Relaxed structures: Immm Rb2PtS2(011) on P-3m1 La2O3(0001)

5 cells of Rb2PtS2(011) on 8 of La2O3(0001), with [31-1] along [11-20]; the film is strained by +0.3% and −4.2% in the plane and +2.1% along its normal. The learned potential PET-MAD placed the film on the substrate, for up to three pairs of terminations. DFT then relaxed up to 6 Å on each side of the interface, with the rest of the substrate held and the rest of the film rigid, and the same atoms of each slab alone.

The interface (48 La, 72 O, 20 Pt, 40 Rb and 40 S atoms), relaxed in r2SCAN+rVV10:
220
Lattice="-7.8482 0 0 3.9241 -13.5935 0 0 0 53.76" pbc="T T F"
O -3.925 -11.331 6.759
O -0.001 -11.331 6.759
O -1.963 -7.933 6.759
O 1.961 -7.933 6.759
O -3.925 -4.535 6.759
O -0.001 -4.535 6.759
O -5.888 -1.136 6.759
O -1.963 -1.136 6.759
La -1.965 -12.467 7.387
La 1.959 -12.467 7.387
La -3.927 -9.068 7.387
La -0.003 -9.068 7.387
La -5.889 -5.67 7.387
La -1.965 -5.67 7.387
La -3.927 -2.271 7.387
La -0.003 -2.271 7.387
O -3.921 -13.587 8.922
O 0.003 -13.587 8.922
O -1.959 -10.189 8.922
O 1.965 -10.189 8.922
O -3.921 -6.79 8.922
O 0.003 -6.79 8.922
O -5.883 -3.392 8.922
O -1.959 -3.392 8.922
La -3.927 -11.33 10.416
La -0.003 -11.33 10.416
La -1.965 -7.932 10.416
La 1.959 -7.932 10.416
La -3.927 -4.533 10.416
La -0.003 -4.533 10.416
La -5.889 -1.135 10.416
La -1.965 -1.135 10.416
O -1.96 -12.46 11.089
O 1.964 -12.46 11.089
O -3.922 -9.061 11.089
O 0.002 -9.061 11.089
O -5.884 -5.663 11.089
O -1.96 -5.663 11.089
O -3.922 -2.265 11.089
O 0.002 -2.265 11.089
O -3.924 -11.328 12.855
O 0 -11.328 12.855
O -1.962 -7.93 12.855
O 1.962 -7.93 12.855
O -3.924 -4.531 12.855
O 0 -4.531 12.855
O -5.886 -1.133 12.855
O -1.962 -1.133 12.855
La -1.962 -12.461 13.513
La 1.962 -12.461 13.513
La -3.924 -9.062 13.513
La 0 -9.062 13.513
La -5.886 -5.664 13.513
La -1.962 -5.664 13.513
La -3.924 -2.266 13.513
La 0 -2.266 13.513
O -1.962 -10.195 15.004
O 1.962 -10.195 15.004
O -3.924 -6.797 15.004
O 0 -6.797 15.004
O -5.886 -3.398 15.004
O -1.962 -3.398 15.004
O -3.924 0 15.004
O 0 0 15.004
La -3.924 -11.328 16.494
La 0 -11.328 16.494
La -1.962 -7.93 16.494
La 1.962 -7.93 16.494
La -3.924 -4.531 16.494
La 0 -4.531 16.494
La -5.886 -1.133 16.494
La -1.962 -1.133 16.494
O -1.962 -12.461 17.153
O 1.962 -12.461 17.153
O -3.924 -9.062 17.153
O 0 -9.062 17.153
O -5.886 -5.664 17.153
O -1.962 -5.664 17.153
O -3.924 -2.266 17.153
O 0 -2.266 17.153
O -0.007 -11.341 18.924
O 1.982 -7.954 18.894
O -3.902 -4.564 18.875
O -1.951 -1.156 18.914
O -3.933 -11.314 18.973
O -1.971 -7.892 19.007
O -0.007 -4.494 19.027
O -5.906 -1.117 18.974
La 1.931 -12.501 19.589
La -1.95 -12.438 19.623
La -3.94 -9.053 19.573
La 0.035 -9.075 19.614
La -5.852 -5.692 19.618
La -1.98 -5.611 19.582
La -3.936 -2.31 19.618
La -0.005 -2.205 19.619
O 3.814 -13.518 21.007
O -1.93 -10.14 20.997
O 0.148 -6.828 21.069
O -5.675 -3.524 21.107
O -2.131 -3.375 21.104
O -3.834 -0.141 21.116
O 1.894 -10.202 21.16
O -4.029 -6.747 21.155
La -1.965 -7.924 22.319
La -3.961 -11.337 22.378
La 0.045 -4.539 22.405
La -1.972 -1.167 22.561
La -3.887 -4.561 22.729
La -5.832 -1.087 22.652
La 0.018 -11.237 22.809
La 1.974 -7.903 22.821
O 0.066 -2.262 22.808
O -1.966 -12.385 22.95
O -1.849 -5.716 23.031
O -3.841 -9.12 23.158
O 2 -12.493 23.311
O -0.109 -8.942 23.273
O -5.995 -5.6 23.406
O -3.957 -2.257 23.434
Rb -0.262 -6.414 25.616
Rb -2.58 -9.1 25.714
Rb -5.755 -3.673 25.731
Rb 2.896 -11.791 25.851
Rb -3.39 -0.921 25.866
S -0.238 -11.367 26.016
S -3.425 -5.928 26.041
S -1.068 -3.238 26
S -6.543 -0.515 25.969
S 2.104 -8.63 26.051
Pt -2.008 -12.236 27.311
Pt 0.327 -9.486 27.346
Pt -0.43 -1.374 27.324
Pt -5.182 -6.753 27.375
Pt -2.806 -4.063 27.362
S -3.787 -13.061 28.64
S -1.47 -10.339 28.638
S 0.857 -7.59 28.661
S -4.616 -4.854 28.675
S -2.216 -2.162 28.666
Rb 0.854 -12.547 29.241
Rb -4.654 -9.814 29.229
Rb -2.309 -7.104 29.21
Rb 0.058 -4.407 29.209
Rb -5.423 -1.687 29.23
Rb -2.488 -11.833 31.474
Rb -0.133 -9.114 31.474
Rb -5.627 -6.395 31.474
Rb -3.273 -3.676 31.474
Rb -0.918 -0.958 31.474
S 2.222 -11.36 32.061
S -3.272 -8.641 32.061
S -0.917 -5.922 32.061
S -6.411 -3.204 32.061
S -4.057 -0.485 32.061
Pt 0.386 -12.133 33.317
Pt -5.108 -9.414 33.317
Pt -2.754 -6.696 33.317
Pt -0.399 -3.977 33.317
Pt -5.893 -1.258 33.317
S -1.457 -12.903 34.566
S 0.898 -10.184 34.566
S -4.596 -7.466 34.566
S -2.241 -4.747 34.566
S 0.113 -2.028 34.566
Rb 3.255 -12.427 35.16
Rb -2.239 -9.708 35.16
Rb 0.115 -6.989 35.16
Rb -5.378 -4.271 35.16
Rb -3.024 -1.552 35.16
Rb -0.058 -11.657 37.43
Rb 2.297 -8.938 37.43
Rb -3.197 -6.22 37.43
Rb -0.842 -3.501 37.43
Rb -6.336 -0.782 37.43
S -3.196 -11.184 38.017
S -0.842 -8.465 38.017
S 1.513 -5.747 38.017
S -3.981 -3.028 38.017
S -1.627 -0.309 38.017
Pt 2.816 -11.957 39.273
Pt -2.678 -9.239 39.273
Pt -0.323 -6.52 39.273
Pt -5.817 -3.801 39.273
Pt -3.463 -1.082 39.273
S 0.974 -12.727 40.522
S -4.52 -10.009 40.522
S -2.166 -7.29 40.522
S 0.189 -4.571 40.522
S -5.305 -1.853 40.522
Rb -2.163 -12.251 41.115
Rb 0.191 -9.533 41.115
Rb -5.303 -6.814 41.115
Rb -2.948 -4.095 41.115
Rb -0.594 -1.376 41.115
Rb 2.343 -11.529 43.339
Rb -3.151 -8.811 43.339
Rb -0.796 -6.092 43.339
Rb -6.29 -3.373 43.339
Rb -3.935 -0.655 43.339
S -0.813 -11.073 43.967
S 1.541 -8.354 43.967
S -3.953 -5.635 43.967
S -1.598 -2.917 43.967
S -7.092 -0.198 43.967
Pt -2.682 -11.826 45.198
Pt -0.327 -9.107 45.198
Pt -5.821 -6.388 45.198
Pt -3.467 -3.67 45.198
Pt -1.112 -0.951 45.198
S 3.328 -12.606 46.449
S -2.165 -9.887 46.449
S 0.189 -7.169 46.449
S -5.305 -4.45 46.449
S -2.95 -1.731 46.449
Rb 0.185 -12.198 46.992
Rb 2.539 -9.479 46.992
Rb -2.954 -6.761 46.992
Rb -0.6 -4.042 46.992
Rb -6.093 -1.323 46.992

The strained slab of Immm Rb2PtS2(011) alone (20 Pt, 40 Rb and 40 S atoms), relaxed in r2SCAN+rVV10:
100
Lattice="-7.8482 0 0 3.9241 -13.5935 0 0 0 34.56" pbc="T T F"
Rb 3.03 -11.89 6.622
Rb -2.465 -9.172 6.625
Rb -0.111 -6.454 6.623
Rb -5.604 -3.735 6.624
Rb -3.25 -1.016 6.623
S -0.118 -11.469 7.098
S 2.235 -8.75 7.099
S -3.259 -6.031 7.099
S -0.904 -3.313 7.097
S -6.398 -0.594 7.098
Pt -1.956 -12.248 8.363
Pt 0.398 -9.53 8.364
Pt -5.096 -6.811 8.364
Pt -2.741 -4.092 8.363
Pt -0.387 -1.374 8.363
S -3.816 -13.011 9.613
S -1.462 -10.293 9.615
S 0.892 -7.574 9.614
S -4.601 -4.855 9.614
S -2.247 -2.136 9.614
Rb 0.872 -12.545 10.229
Rb -4.623 -9.826 10.23
Rb -2.268 -7.108 10.229
Rb 0.086 -4.389 10.229
Rb -5.407 -1.669 10.229
Rb -2.462 -11.834 12.461
Rb -0.107 -9.115 12.461
Rb -5.601 -6.397 12.461
Rb -3.247 -3.678 12.461
Rb -0.892 -0.959 12.461
S 2.248 -11.361 13.048
S -3.246 -8.643 13.048
S -0.892 -5.924 13.048
S -6.385 -3.205 13.048
S -4.031 -0.486 13.048
Pt 0.412 -12.134 14.304
Pt -5.082 -9.416 14.304
Pt -2.728 -6.697 14.304
Pt -0.373 -3.978 14.304
Pt -5.867 -1.26 14.304
S -1.43 -12.904 15.553
S 0.924 -10.186 15.553
S -4.57 -7.467 15.553
S -2.215 -4.748 15.553
S 0.139 -2.03 15.553
Rb 3.281 -12.428 16.146
Rb -2.213 -9.71 16.146
Rb 0.141 -6.991 16.146
Rb -5.352 -4.272 16.146
Rb -2.998 -1.553 16.146
Rb -0.031 -11.658 18.416
Rb 2.323 -8.94 18.416
Rb -3.171 -6.221 18.416
Rb -0.816 -3.502 18.416
Rb -6.31 -0.783 18.416
S -3.17 -11.185 19.004
S -0.816 -8.467 19.004
S 1.539 -5.748 19.004
S -3.955 -3.03 19.004
S -1.601 -0.311 19.004
Pt 2.842 -11.959 20.26
Pt -2.652 -9.24 20.26
Pt -0.298 -6.521 20.26
Pt -5.791 -3.803 20.26
Pt -3.437 -1.084 20.26
S 1 -12.729 21.509
S -4.494 -10.01 21.509
S -2.14 -7.291 21.509
S 0.215 -4.573 21.509
S -5.279 -1.854 21.509
Rb -2.138 -12.253 22.102
Rb 0.217 -9.534 22.102
Rb -5.277 -6.815 22.102
Rb -2.922 -4.096 22.102
Rb -0.568 -1.378 22.102
Rb 2.369 -11.531 24.326
Rb -3.125 -8.812 24.326
Rb -0.77 -6.093 24.326
Rb -6.264 -3.375 24.326
Rb -3.909 -0.656 24.326
S -0.787 -11.074 24.954
S 1.567 -8.355 24.954
S -3.927 -5.637 24.954
S -1.572 -2.918 24.954
S -7.066 -0.199 24.954
Pt -2.656 -11.827 26.185
Pt -0.301 -9.108 26.185
Pt -5.795 -6.39 26.185
Pt -3.441 -3.671 26.185
Pt -1.086 -0.952 26.185
S 3.354 -12.607 27.436
S -2.139 -9.889 27.436
S 0.215 -7.17 27.436
S -5.279 -4.451 27.436
S -2.924 -1.732 27.436
Rb 0.211 -12.199 27.978
Rb 2.566 -9.481 27.978
Rb -2.928 -6.762 27.978
Rb -0.574 -4.043 27.978
Rb -6.067 -1.325 27.978
